Relaxed structures from a DFT study of these cases, among others:
- the reaction Al(CH3)* + F* + Al(CH3)3(g) → Al(CH3)2* + AlF(CH3)2(g) at a top Al atom (originally bonded to 3 O and 3 F) on fluorinated α-Al2O3(0001), with 15.3 F per nm²
- gaseous AlF(CH3)2
- the reaction Al* + 3 F* + 2 Al(CH3)3(g) → Al vacancy + 3 AlF(CH3)2(g) at a top Al atom (originally bonded to 3 O and 3 F) on fluorinated α-Al2O3(0001), with 15.3 F per nm²
- a top Al atom (originally bonded to 3 O and 3 F) carrying 1 CH3 (the surface has 1 F fewer) on fluorinated α-Al2O3(0001), with 15.3 F per nm²
- a top Al atom (originally bonded to 3 O and 3 F) carrying 2 CH3 (the surface has 2 F fewer) on fluorinated α-Al2O3(0001), with 15.3 F per nm²
- the reaction Al* + 3 F* → Al vacancy + AlF3(g) at a top Al atom (originally bonded to 3 O and 3 F) on fluorinated α-Al2O3(0001), with 15.3 F per nm²
- the reaction Al* + 3 F* + 2 CH4(g) → Al vacancy + AlF(CH3)2(g) + 2 HF(g) at a top Al atom (originally bonded to 3 O and 3 F) on fluorinated α-Al2O3(0001), with 15.3 F per nm²
- the reaction Al(CH3)2* + F* → Al vacancy + AlF(CH3)2(g) at a top Al atom (originally bonded to 3 O and 3 F) on fluorinated α-Al2O3(0001), with 15.3 F per nm²

They can include metastable forms and reference structures, such as a clean host or a free molecule. Learned potentials proposed many of the starting structures, and made any amorphous part.

A slab (42 Al, 2 C, 40 F, 6 H and 42 O atoms), relaxed in r2SCAN+rVV10 with the first 28 atoms held:
132
Lattice="12.5758 0 0 -6.2879 10.891 0 0 0 25" pbc="T T F"
F 10.91 0.639 6
F 1.387 1.123 6.001
F 3.873 1.349 6.001
F 6.419 2.195 6.001
F 9.472 2.679 6
F -0.618 2.905 6
F 1.928 3.751 6
F 4.981 4.235 6
F 7.466 4.461 6
F -2.563 5.307 6
F 0.489 5.791 6
F 2.975 6.017 6
F 5.521 6.863 6
F -4.002 7.347 6
F -1.516 7.573 6
F 1.03 8.419 6.001
F 4.082 8.903 6
F 6.568 9.129 6
F -3.462 9.975 6
F -0.409 10.459 6
F 2.077 10.684 6
Al 5.391 1.038 6.824
Al 0.899 2.593 6.824
Al 8.984 4.149 6.824
Al 4.492 5.705 6.824
Al 0.001 7.261 6.824
Al -4.491 8.817 6.824
Al 3.594 10.373 6.824
Al 1.797 5.185 7.15
Al -2.696 6.742 7.15
Al 2.692 0.518 7.155
Al 10.783 2.072 7.157
Al 6.29 3.631 7.152
Al 5.392 8.303 7.157
Al 0.899 9.854 7.151
O 4.282 0.078 8.061
O 6.782 0.557 8.064
O 9.609 0.921 8.069
O -0.215 1.629 8.08
O 2.284 2.111 8.067
O 5.115 2.481 8.064
O 7.875 3.186 8.066
O 10.373 3.666 8.066
O 0.62 4.034 8.064
O 3.381 4.742 8.061
O 5.879 5.224 8.065
O 8.705 5.59 8.062
O -1.111 6.302 8.059
O 1.385 6.781 8.057
O 4.217 7.151 8.066
O 6.975 7.858 8.065
O -3.104 8.334 8.059
O -0.277 8.705 8.062
O 2.486 9.41 8.067
O 4.982 9.895 8.081
O -4.771 10.26 8.076
Al 8.092 1.555 8.878
Al 3.592 3.113 8.874
Al -0.898 4.671 8.869
Al 7.187 6.226 8.876
Al 2.692 7.775 8.867
Al -1.801 9.336 8.872
Al -6.284 10.89 8.929
Al 5.392 1.037 9.42
Al 0.891 2.586 9.431
Al 8.988 4.139 9.428
Al 4.498 5.713 9.426
Al -0.003 7.266 9.416
Al -4.499 8.82 9.428
Al 3.599 10.369 9.434
O 8.364 0.11 10.245
O 3.868 1.671 10.231
O 6.694 2.039 10.238
O 9.207 2.509 10.247
O 2.196 3.592 10.245
O 4.7 4.077 10.241
O 7.464 4.774 10.238
O -2.288 5.164 10.225
O 0.209 5.633 10.224
O 2.954 6.33 10.208
O 5.808 6.711 10.241
O 8.299 7.186 10.236
O -1.518 7.895 10.235
O 1.309 8.264 10.23
O -3.169 9.816 10.217
O -0.676 10.297 10.234
O 11.18 0.469 10.289
O 1.1 0.964 10.264
O -0.618 3.228 10.259
O 3.813 8.745 10.27
O 6.559 9.448 10.262
Al 2.696 0.507 11.136
Al 1.791 5.192 11.141
Al 10.82 2.056 11.212
Al 6.282 3.63 11.158
Al -2.701 6.756 11.151
Al 5.402 8.322 11.21
Al 0.902 9.853 11.157
Al 2.691 7.763 11.449
Al 8.077 1.565 11.461
Al 3.589 3.109 11.468
Al -0.919 4.694 11.452
Al 7.189 6.209 11.461
Al -1.789 9.339 11.464
Al 6.247 10.871 11.583
F 4.19 7.298 12.239
F -4.692 10.481 12.248
F 7.064 0.397 12.308
F 9.565 1.267 12.337
F 2.58 1.94 12.311
F 5.101 2.799 12.308
F 7.586 3.024 12.31
F -1.982 3.565 12.285
F 0.595 4.431 12.319
F 3.088 4.573 12.306
F 6.158 5.063 12.308
F 8.707 5.906 12.299
F -1.39 6.16 12.297
F 1.655 6.629 12.29
F 6.725 7.657 12.328
F -2.829 8.194 12.3
F -0.277 9.018 12.304
F 2.21 9.221 12.315
F -2.253 10.816 12.287
C -0.323 1.609 12.823
H 0.198 2.552 12.751
C 5.18 9.717 12.898
H 4.302 10.338 13.056
H 4.919 8.76 13.335
H 0.421 1.026 13.373
H 11.455 1.706 13.557
H 5.941 10.024 13.624

A slab (42 Al, 2 C, 40 F, 6 H and 42 O atoms), relaxed in r2SCAN+rVV10 with the first 28 atoms held:
132
Lattice="12.5758 0 0 -6.2879 10.891 0 0 0 25" pbc="T T F"
F 10.91 0.639 6
F 1.387 1.123 6.001
F 3.873 1.349 6.001
F 6.419 2.195 6.001
F 9.472 2.679 6
F -0.618 2.905 6
F 1.928 3.751 6
F 4.981 4.235 6
F 7.466 4.461 6
F -2.563 5.307 6
F 0.489 5.791 6
F 2.975 6.017 6
F 5.521 6.863 6
F -4.002 7.347 6
F -1.516 7.573 6
F 1.03 8.419 6.001
F 4.082 8.903 6
F 6.568 9.129 6
F -3.462 9.975 6
F -0.409 10.459 6
F 2.077 10.684 6
Al 5.391 1.038 6.824
Al 0.899 2.593 6.824
Al 8.984 4.149 6.824
Al 4.492 5.705 6.824
Al 0.001 7.261 6.824
Al -4.491 8.817 6.824
Al 3.594 10.373 6.824
Al 6.285 3.627 7.146
Al 1.799 5.181 7.147
Al -2.689 6.744 7.146
Al 0.895 9.857 7.146
Al 2.674 0.512 7.169
Al 10.8 2.059 7.16
Al 5.396 8.326 7.159
O 9.574 0.938 8.046
O 2.306 2.133 8.041
O 6.981 7.826 8.045
O 4.278 0.076 8.071
O 6.767 0.555 8.063
O -0.204 1.635 8.084
O 5.117 2.482 8.069
O 7.864 3.199 8.064
O 10.37 3.669 8.072
O 0.633 4.048 8.061
O 3.388 4.75 8.073
O 5.88 5.219 8.069
O 8.718 5.587 8.071
O -1.108 6.293 8.075
O 1.392 6.776 8.071
O 4.223 7.15 8.078
O -3.094 8.32 8.067
O -0.277 8.697 8.07
O 2.466 9.415 8.055
O 4.973 9.903 8.087
O -4.768 10.244 8.091
Al 8.06 1.561 8.864
Al 3.596 3.103 8.883
Al -0.881 4.656 8.871
Al 7.196 6.217 8.851
Al 2.691 7.793 8.858
Al -1.801 9.334 8.877
Al 0.01 0.014 9.137
Al 5.37 1.035 9.432
Al 0.929 2.569 9.408
Al 8.982 4.159 9.408
Al 4.489 5.68 9.411
Al 0.006 7.255 9.43
Al -4.492 8.822 9.407
Al 3.592 10.417 9.388
O 8.345 0.121 10.232
O 11.126 0.5 10.227
O 1.161 1.009 10.215
O 6.687 2.038 10.249
O 9.167 2.536 10.222
O -0.602 3.214 10.222
O 2.219 3.609 10.24
O 7.467 4.779 10.247
O 5.814 6.685 10.25
O 3.784 8.773 10.205
O 6.571 9.37 10.207
O -3.181 9.796 10.248
O -0.681 10.292 10.24
O 3.863 1.665 10.253
O 4.714 4.072 10.25
O -2.282 5.116 10.278
O 0.228 5.627 10.262
O 3.008 6.353 10.267
O 8.311 7.172 10.253
O -1.507 7.877 10.259
O 1.314 8.257 10.251
Al 5.387 8.314 10.896
Al 10.748 2.035 10.979
Al 2.577 0.487 11.155
Al 6.281 3.628 11.164
Al 1.83 5.188 11.167
Al -2.666 6.727 11.166
Al 0.898 9.86 11.152
Al 7.214 6.216 11.447
Al 8.089 1.554 11.469
Al 3.582 3.069 11.477
Al -0.864 4.62 11.476
Al 2.719 7.804 11.466
Al -1.797 9.355 11.468
F 7.077 0.404 12.323
F 9.646 1.251 12.264
F 2.535 1.927 12.33
F 5.109 2.811 12.326
F 7.607 3.028 12.311
F -1.714 3.304 12.326
F 0.656 4.361 12.324
F 3.13 4.555 12.32
F 6.176 5.11 12.323
F 8.692 5.938 12.345
F -1.397 6.061 12.345
F 1.752 6.633 12.345
F 4.329 7.676 12.259
F 6.77 7.817 12.337
F -2.801 8.17 12.324
F -0.279 9.034 12.313
F 2.223 9.261 12.308
F -2.289 10.814 12.3
F -4.683 10.39 12.395
H 4.8 10.246 12.741
Al 7.107 9.311 13.535
C 5.318 10.042 13.684
H 11.685 0.133 14.168
H 4.636 9.444 14.291
H -4.01 7.608 14.756
C -4.317 8.642 14.931
H -3.399 9.232 15.005
H -4.805 8.676 15.908

A slab (42 Al, 2 C, 40 F, 6 H and 42 O atoms), relaxed in r2SCAN+rVV10 with the first 28 atoms held:
132
Lattice="12.5758 0 0 -6.2879 10.891 0 0 0 25" pbc="T T F"
F 10.91 0.639 6
F 1.387 1.123 6.001
F 3.873 1.349 6.001
F 6.419 2.195 6.001
F 9.472 2.679 6
F -0.618 2.905 6
F 1.928 3.751 6
F 4.981 4.235 6
F 7.466 4.461 6
F -2.563 5.307 6
F 0.489 5.791 6
F 2.975 6.017 6
F 5.521 6.863 6
F -4.002 7.347 6
F -1.516 7.573 6
F 1.03 8.419 6.001
F 4.082 8.903 6
F 6.568 9.129 6
F -3.462 9.975 6
F -0.409 10.459 6
F 2.077 10.684 6
Al 5.391 1.038 6.824
Al 0.899 2.593 6.824
Al 8.984 4.149 6.824
Al 4.492 5.705 6.824
Al 0.001 7.261 6.824
Al -4.491 8.817 6.824
Al 3.594 10.373 6.824
Al 6.287 3.633 7.146
Al 1.799 5.185 7.148
Al -2.694 6.741 7.146
Al 0.898 9.853 7.146
Al 2.672 0.511 7.161
Al 10.8 2.057 7.162
Al 5.396 8.323 7.165
O 9.574 0.933 8.044
O 2.311 2.129 8.047
O 6.986 7.824 8.041
O 4.28 0.077 8.072
O 6.768 0.553 8.069
O -0.196 1.63 8.084
O 5.124 2.486 8.064
O 7.864 3.195 8.064
O 10.37 3.665 8.071
O 0.631 4.045 8.06
O 3.387 4.756 8.065
O 5.878 5.226 8.076
O 8.713 5.586 8.074
O -1.113 6.294 8.074
O 1.384 6.78 8.069
O 4.221 7.152 8.081
O -3.095 8.318 8.066
O -0.281 8.702 8.072
O 2.465 9.411 8.061
O 4.971 9.896 8.089
O -4.766 10.247 8.082
Al 8.072 1.56 8.866
Al 3.604 3.129 8.863
Al -0.886 4.654 8.869
Al 7.19 6.222 8.871
Al 2.689 7.788 8.869
Al -1.805 9.331 8.87
Al -6.281 10.879 9.133
Al 5.404 1.035 9.41
Al 0.92 2.566 9.401
Al 8.973 4.157 9.409
Al 4.5 5.722 9.434
Al -0.006 7.252 9.431
Al -4.506 8.8 9.398
Al 3.589 10.398 9.4
O 8.337 0.112 10.238
O 11.13 0.498 10.207
O 1.163 0.994 10.228
O 3.902 1.687 10.223
O 6.693 2.036 10.248
O 9.167 2.528 10.223
O -0.604 3.201 10.221
O 2.219 3.601 10.232
O 7.454 4.777 10.243
O 2.97 6.343 10.24
O 3.77 8.768 10.236
O 6.6 9.366 10.202
O -3.199 9.801 10.227
O 4.711 4.086 10.252
O -2.287 5.105 10.275
O 0.209 5.616 10.251
O 5.808 6.733 10.283
O 8.307 7.166 10.261
O -1.523 7.876 10.264
O 1.288 8.258 10.257
O -0.712 10.304 10.269
Al 2.682 0.564 10.979
Al 10.749 2.018 10.977
Al 5.375 8.429 11.039
Al 6.285 3.622 11.162
Al 1.807 5.184 11.151
Al -2.685 6.705 11.171
Al 0.883 9.851 11.17
Al 8.097 1.542 11.473
Al 3.584 3.106 11.47
Al -0.877 4.607 11.473
Al 7.185 6.213 11.461
Al 2.698 7.777 11.469
Al -1.839 9.33 11.472
F 4.249 7.466 12.249
F 7.075 0.401 12.333
F 9.659 1.221 12.261
F 2.533 1.908 12.265
F 5.097 2.791 12.315
F 7.608 3.011 12.313
F -1.726 3.291 12.321
F 0.646 4.336 12.308
F 3.11 4.565 12.321
F 6.168 5.069 12.326
F 8.687 5.888 12.326
F -1.401 6.049 12.343
F 1.687 6.615 12.319
F -2.826 8.142 12.329
F -0.33 9.066 12.341
F 2.194 9.23 12.327
F -2.527 10.741 12.308
F 6.775 7.681 12.476
F 5.331 9.603 12.48
H 1.463 0.089 13.733
Al 6.222 8.904 13.867
H -3.913 9.581 14.288
C -4.887 10.072 14.339
H 5.071 6.837 14.823
C 5.121 7.895 15.093
H 4.091 8.263 15.087
H -5.01 10.407 15.373
H 5.481 7.957 16.123

A slab (42 Al, 2 C, 40 F, 6 H and 42 O atoms), relaxed in r2SCAN+rVV10 with the first 28 atoms held:
132
Lattice="12.5758 0 0 -6.2879 10.891 0 0 0 25" pbc="T T F"
F 10.91 0.639 6
F 1.387 1.123 6.001
F 3.873 1.349 6.001
F 6.419 2.195 6.001
F 9.472 2.679 6
F -0.618 2.905 6
F 1.928 3.751 6
F 4.981 4.235 6
F 7.466 4.461 6
F -2.563 5.307 6
F 0.489 5.791 6
F 2.975 6.017 6
F 5.521 6.863 6
F -4.002 7.347 6
F -1.516 7.573 6
F 1.03 8.419 6.001
F 4.082 8.903 6
F 6.568 9.129 6
F -3.462 9.975 6
F -0.409 10.459 6
F 2.077 10.684 6
Al 5.391 1.038 6.824
Al 0.899 2.593 6.824
Al 8.984 4.149 6.824
Al 4.492 5.705 6.824
Al 0.001 7.261 6.824
Al -4.491 8.817 6.824
Al 3.594 10.373 6.824
Al 6.288 3.634 7.146
Al 1.798 5.184 7.147
Al -2.696 6.74 7.145
Al 2.674 0.514 7.156
Al 10.797 2.057 7.162
Al 5.395 8.321 7.167
Al 0.9 9.853 7.15
O 9.578 0.928 8.044
O 2.311 2.135 8.044
O 6.983 7.829 8.039
O 4.282 0.08 8.069
O 6.77 0.551 8.069
O -0.198 1.632 8.081
O 5.123 2.487 8.063
O 7.864 3.192 8.063
O 10.367 3.665 8.069
O 0.628 4.046 8.06
O 3.382 4.761 8.071
O 5.875 5.226 8.07
O 8.709 5.585 8.068
O -1.115 6.295 8.073
O 1.384 6.774 8.075
O 4.21 7.153 8.082
O -3.092 8.321 8.06
O -0.279 8.702 8.073
O 2.475 9.404 8.08
O 4.969 9.887 8.101
O -4.762 10.254 8.071
Al 8.079 1.554 8.864
Al 3.604 3.13 8.865
Al -0.893 4.654 8.869
Al 7.185 6.224 8.869
Al 2.686 7.777 8.88
Al -1.803 9.335 8.869
Al 0.014 0.007 9.118
Al 5.401 1.041 9.408
Al 0.917 2.579 9.4
Al 8.963 4.157 9.408
Al 4.494 5.722 9.434
Al -0.015 7.249 9.43
Al -4.491 8.804 9.384
Al 3.603 10.373 9.427
O 8.34 0.106 10.239
O 11.135 0.497 10.21
O 1.163 1.012 10.219
O 3.898 1.689 10.223
O 6.692 2.035 10.245
O 9.164 2.526 10.221
O -0.612 3.204 10.218
O 2.214 3.608 10.234
O 4.702 4.084 10.25
O 7.443 4.779 10.237
O 0.2 5.614 10.248
O 8.301 7.164 10.232
O 1.291 8.26 10.245
O 6.639 9.418 10.189
O -3.193 9.809 10.214
O -2.297 5.105 10.271
O 2.98 6.346 10.286
O 5.775 6.734 10.262
O -1.528 7.877 10.262
O 3.816 8.734 10.329
O -0.721 10.31 10.266
Al 2.674 0.569 10.974
Al 10.745 2.017 10.974
Al 5.501 8.467 11.066
Al 6.28 3.624 11.16
Al 1.788 5.177 11.16
Al -2.707 6.706 11.168
Al 0.86 9.864 11.157
Al 8.091 1.546 11.47
Al 3.577 3.109 11.473
Al -0.895 4.608 11.472
Al 7.159 6.226 11.455
Al 2.658 7.776 11.484
Al -1.86 9.329 11.473
F 7.059 0.411 12.325
F 9.651 1.219 12.258
F 2.526 1.911 12.263
F 5.091 2.789 12.313
F 7.605 3.016 12.309
F -1.74 3.289 12.317
F 0.627 4.324 12.308
F 3.094 4.568 12.33
F 6.146 5.065 12.314
F 8.663 5.899 12.315
F -1.419 6.049 12.339
F 1.609 6.615 12.303
F 6.665 7.696 12.289
F -2.848 8.14 12.317
F -0.349 9.074 12.336
F 2.141 9.241 12.31
F -2.578 10.724 12.32
F 5.17 9.565 12.519
F 4.002 7.495 12.663
Al 4.615 8.71 14.023
H 2.913 10.601 14.406
H 6.084 6.741 14.753
H 6.977 8.24 14.903
C 3.189 9.673 14.909
C 5.988 7.792 15.036
H 2.275 9.077 14.99
H 3.495 9.92 15.929
H 5.761 7.821 16.105

A molecule (2 Al, 4 C, 2 F and 12 H atoms), relaxed in r2SCAN+rVV10:
20
pbc="F F F"
Al -0.389 -0.444 -1.263
F 0.727 -0.929 0.101
C 0.652 0.208 -2.761
H 1.466 0.866 -2.446
H 1.102 -0.611 -3.329
H 0.036 0.773 -3.466
C -1.91 -1.64 -1.323
H -2.319 -1.842 -0.33
H -2.724 -1.23 -1.927
H -1.651 -2.605 -1.767
Al 0.39 0.442 1.263
F -0.726 0.928 -0.101
C 1.91 1.641 1.323
H 1.644 2.609 1.756
H 2.721 1.239 1.937
H 2.324 1.835 0.331
C -0.651 -0.209 2.761
H -1.122 0.608 3.314
H -1.449 -0.887 2.448
H -0.031 -0.753 3.479
